Relaxed structures from a DFT study of these cases:
- the reaction hexyne → C6H10* (in which the surface's Si-N bond parts; hexyne = 3-hexyne) on amorphous Si3N4 with 4.3 NH2 and 4.3 NH per nm²
- the reaction N-H* + hexyne → N-(hexyne·H)* (hexyne = 3-hexyne) on amorphous Si3N4 with 4.3 NH2 and 4.3 NH per nm²
- 3-hexyne adsorbed on amorphous Si3N4 with 4.3 NH2 and 4.3 NH per nm²

They can include metastable forms and reference structures, such as a clean host or a free molecule. Learned potentials proposed many of the starting structures, and made any amorphous part.

A slab (C6H38N46Si31), relaxed in r2SCAN+rVV10 with the first 39 atoms held:
121
Lattice="10.7284 0 0 0.5929 10.8538 0 0 0 32.5" pbc="T T F"
H 2.188 4.547 6
H 5.754 2.33 6.18
H 10.494 4.26 6.169
H 3.997 7.335 6.398
H 6.981 8.052 6.418
H 3.483 2.948 6.589
H 6.258 10.457 6.727
H 5.228 4.858 6.786
Si 1.007 4.578 6.898
H 1.956 8.568 7.009
H 10.335 1.802 7.178
N 3.734 6.919 7.282
Si 5.192 1.868 7.478
N 3.711 2.662 7.536
N 8.811 6.255 7.483
H 2.967 10.382 7.474
N 5.474 0.144 7.553
H 8.732 0.884 7.606
H 11.187 8.916 7.608
N 0.959 6.191 7.706
Si 7.428 7.49 7.714
N 8.138 0.096 7.828
Si 4.791 5.75 7.882
Si 2.231 7.385 7.867
N 10.335 8.554 8.019
N 1.193 3.546 8.276
Si 10.277 6.88 8.401
N 3.258 10.443 8.433
Si 10.619 2.415 8.501
N 6.178 6.616 8.522
Si 6.696 0.455 8.708
N 6.376 2.136 8.84
Si 2.89 3.427 8.774
Si 9.291 9.658 8.783
Si 8.696 4.95 8.914
N 7.897 8.588 8.904
N 9.094 3.269 8.985
N 3.942 4.813 9.137
N 2.371 7.853 9.543
Si 2.255 0.796 9.611
N 0.535 1.136 9.559
Si 3.48 9.261 9.636
Si 7.495 3.032 9.84
N 9.794 5.973 9.781
N 7.274 4.746 9.89
N 3.073 2.26 9.997
N 4.979 8.633 9.995
Si 6.631 8.927 10.021
Si 6.42 6.205 10.221
N 7.104 10.533 10.344
N 9.651 10.513 10.313
Si 3.925 5.084 10.827
N 3.402 10.563 10.81
Si 10.53 0.263 10.901
Si 1.984 7.068 11.112
N 6.979 7.629 11.137
N 5.011 6.275 11.245
N 2.305 5.34 11.294
Si 10.028 5.745 11.432
N 7.785 2.461 11.46
Si 8.432 10.319 11.503
Si 3.642 2.444 11.625
N 4.637 3.778 11.603
Si 4.763 7.947 11.631
N 0.959 9.673 11.622
N 10.51 4.115 11.791
N 0.39 7.037 11.765
N 3.066 8.006 12.139
N 4.723 1.258 12.248
N 10.48 1.356 12.266
Si 9.436 2.767 12.271
Si 4.339 10.707 12.27
Si 1.427 4.24 12.372
Si 10.64 8.558 12.425
N 8.965 8.848 12.366
Si 6.442 1.764 12.535
H 5.1 3.994 12.483
N 8.688 5.998 12.462
N 2.207 2.698 12.578
Si 7.92 7.501 12.57
N 5.203 9.28 12.681
Si 2.141 9.35 12.846
N 7.324 0.34 12.872
H 6.145 9.47 12.986
H 8.586 5.347 13.231
Si 1.258 1.39 13.262
N 2.915 10.824 13.327
N 6.229 2.877 13.82
H 7.972 10.774 13.789
N 9.087 3.193 13.923
N 0.866 8.773 13.878
N 1.298 4.838 14.005
H 0.965 5.793 14.074
N 7.17 7.53 14.101
H 7.066 3.327 14.176
H 9.851 3.745 14.305
H 6.458 6.857 14.343
H 8.938 2.401 14.539
H 5.575 2.627 14.546
H 2.152 4.759 14.544
H 0.976 8.083 14.606
H 7.068 8.374 14.646
N 0.836 1.632 14.913
H 4.313 0.328 15.103
H 9.759 10.28 15.138
H 0.673 2.581 15.221
H 4.617 8.729 15.263
H 1.479 1.174 15.543
C 6.66 10.482 16.022
C 5.215 10.667 16.02
H 9.354 8.003 16.08
C 4.429 9.357 16.135
C 9.305 10.17 16.13
C 7.86 10.341 16.059
H 3.358 9.568 16.168
H 9.133 0.126 16.736
C 9.712 8.815 16.715
H 10.8 8.757 16.782
H 4.357 0.478 16.85
H 4.71 8.812 17.037
H 9.294 8.678 17.713

A slab (H28N46Si31), relaxed in r2SCAN+rVV10 with the first 39 atoms held:
105
Lattice="10.7284 0 0 0.5929 10.8538 0 0 0 32.5" pbc="T T F"
H 2.188 4.547 6
H 5.754 2.33 6.18
H 10.494 4.26 6.169
H 3.997 7.335 6.398
H 6.981 8.052 6.418
H 3.483 2.948 6.589
H 6.258 10.457 6.727
H 5.228 4.858 6.786
Si 1.007 4.578 6.898
H 1.956 8.568 7.009
H 10.335 1.802 7.178
N 3.734 6.919 7.282
Si 5.192 1.868 7.478
N 3.711 2.662 7.536
N 8.811 6.255 7.483
H 2.967 10.382 7.474
N 5.474 0.144 7.553
H 8.732 0.884 7.606
H 11.187 8.916 7.608
N 0.959 6.191 7.706
Si 7.428 7.49 7.714
N 8.138 0.096 7.828
Si 4.791 5.75 7.882
Si 2.231 7.385 7.867
N 10.335 8.554 8.019
N 1.193 3.546 8.276
Si 10.277 6.88 8.401
N 3.258 10.443 8.433
Si 10.619 2.415 8.501
N 6.178 6.616 8.522
Si 6.696 0.455 8.708
N 6.376 2.136 8.84
Si 2.89 3.427 8.774
Si 9.291 9.658 8.783
Si 8.696 4.95 8.914
N 7.897 8.588 8.904
N 9.094 3.269 8.985
N 3.942 4.813 9.137
N 2.371 7.853 9.543
Si 2.257 0.797 9.612
N 0.537 1.14 9.56
Si 3.472 9.264 9.641
Si 7.495 3.03 9.846
N 9.789 5.978 9.785
N 7.28 4.75 9.906
N 3.078 2.261 9.995
N 4.974 8.642 9.99
Si 6.622 8.932 10.008
Si 6.404 6.203 10.217
N 7.104 10.533 10.342
N 9.654 10.518 10.303
Si 3.922 5.075 10.826
N 3.396 10.567 10.814
Si 10.532 0.261 10.9
Si 2.002 7.067 11.114
N 6.935 7.642 11.147
N 4.994 6.274 11.225
N 2.307 5.333 11.293
Si 10.042 5.755 11.439
N 7.783 2.456 11.466
Si 8.437 10.293 11.486
Si 3.644 2.439 11.623
N 4.642 3.773 11.606
Si 4.784 7.947 11.63
N 0.96 9.67 11.616
N 10.506 4.113 11.775
N 0.41 7.035 11.756
N 3.08 8.013 12.141
N 4.72 1.247 12.239
N 10.473 1.351 12.268
Si 9.439 2.766 12.266
N 8.97 8.815 12.309
Si 4.324 10.702 12.285
Si 1.424 4.234 12.365
Si 10.643 8.549 12.411
Si 6.436 1.736 12.534
H 5.096 4.004 12.486
N 8.761 6.048 12.539
N 2.204 2.692 12.571
Si 7.892 7.498 12.564
N 5.222 9.286 12.694
H 6.185 9.58 12.833
N 7.269 0.267 12.861
Si 2.133 9.345 12.851
H 8.392 5.257 13.052
Si 1.256 1.389 13.269
N 2.906 10.818 13.338
H 7.634 0.016 13.767
N 6.245 2.809 13.843
N 9.081 3.212 13.911
N 0.849 8.773 13.871
N 1.286 4.834 13.996
N 6.97 7.42 13.999
H 0.926 5.78 14.055
H 7.052 3.305 14.199
H 6.226 8.057 14.236
H 9.828 3.8 14.272
H 8.985 2.427 14.546
H 5.524 2.633 14.525
H 2.149 4.791 14.526
H 0.949 8.107 14.622
H 7.398 7.01 14.813
N 0.824 1.669 14.906
H 0.731 2.631 15.202
H 1.397 1.156 15.56

A slab (C6H38N46Si31), relaxed in r2SCAN+rVV10 with the first 39 atoms held:
121
Lattice="10.7284 0 0 0.5929 10.8538 0 0 0 32.5" pbc="T T F"
H 2.188 4.547 6
H 5.754 2.33 6.18
H 10.494 4.26 6.169
H 3.997 7.335 6.398
H 6.981 8.052 6.418
H 3.483 2.948 6.589
H 6.258 10.457 6.727
H 5.228 4.858 6.786
Si 1.007 4.578 6.898
H 1.956 8.568 7.009
H 10.335 1.802 7.178
N 3.734 6.919 7.282
Si 5.192 1.868 7.478
N 3.711 2.662 7.536
N 8.811 6.255 7.483
H 2.967 10.382 7.474
N 5.474 0.144 7.553
H 8.732 0.884 7.606
H 11.187 8.916 7.608
N 0.959 6.191 7.706
Si 7.428 7.49 7.714
N 8.138 0.096 7.828
Si 4.791 5.75 7.882
Si 2.231 7.385 7.867
N 10.335 8.554 8.019
N 1.193 3.546 8.275
Si 10.277 6.88 8.401
N 3.258 10.443 8.433
Si 10.619 2.415 8.501
N 6.178 6.616 8.522
Si 6.696 0.455 8.708
N 6.376 2.136 8.839
Si 2.89 3.427 8.774
Si 9.291 9.658 8.783
Si 8.696 4.95 8.914
N 7.897 8.588 8.904
N 9.094 3.269 8.985
N 3.942 4.813 9.137
N 2.371 7.853 9.543
Si 2.23 0.8 9.608
N 0.517 1.12 9.596
Si 3.455 9.268 9.641
Si 7.497 3.032 9.837
N 9.793 5.993 9.792
N 7.271 4.745 9.885
N 3.061 2.263 9.998
N 4.972 8.677 9.957
Si 6.619 8.939 9.985
Si 6.384 6.184 10.202
N 9.73 10.435 10.341
N 7.13 10.538 10.321
Si 3.889 5.092 10.822
N 3.327 10.56 10.818
Si 10.563 0.218 11.02
Si 1.993 7.111 11.14
N 6.873 7.633 11.119
N 4.977 6.274 11.209
N 2.284 5.371 11.302
Si 10.045 5.773 11.448
N 7.796 2.464 11.455
Si 8.438 10.292 11.469
Si 3.637 2.455 11.623
N 4.621 3.796 11.6
Si 4.814 7.957 11.587
N 10.522 4.138 11.782
N 0.406 7.076 11.824
N 3.114 8.056 12.09
N 0.872 9.685 12.088
N 4.749 1.261 12.177
N 8.843 8.793 12.233
Si 4.345 10.723 12.241
N 10.495 1.402 12.288
Si 9.453 2.802 12.256
Si 1.432 4.269 12.404
Si 6.453 1.751 12.51
H 5.061 4.038 12.481
N 8.68 6.012 12.459
Si 7.825 7.463 12.53
N 2.218 2.722 12.603
Si 10.478 8.49 12.57
N 5.246 9.305 12.653
N 7.323 0.31 12.843
H 6.208 9.597 12.798
Si 2.273 9.311 13.049
H 8.546 5.29 13.16
N 2.409 0.036 13.328
Si 1.291 1.397 13.28
N 6.232 2.801 13.837
H 8.113 10.793 13.76
N 9.076 3.289 13.89
N 1.3 4.88 14.014
H 1.191 5.879 14.139
N 7.038 7.455 14.057
H 6.95 3.43 14.157
H 6.231 8.037 14.231
H 9.875 3.756 14.317
N 10.396 8.298 14.298
H 8.703 2.588 14.518
H 5.441 2.699 14.451
H 3.968 6.639 14.542
H 6.914 6.557 14.501
H 1.977 4.519 14.671
H 9.48 8.214 14.715
C 1.978 8.569 14.718
N 0.854 1.585 14.921
H 10.65 1.839 15.195
C 0.747 8.222 15.158
H 4.002 9.088 15.18
H 1.262 0.916 15.554
C 3.789 6.984 15.564
C 3.23 8.41 15.559
H 3.08 6.291 16.025
H 4.727 6.926 16.126
H 10.716 6.729 16.465
C 11.149 7.734 16.543
H 3.047 8.731 16.591
H 9.204 8.712 16.772
H 1.336 7.639 17.126
C 10.169 8.654 17.278
H 10.573 9.666 17.347
H 9.984 8.29 18.29
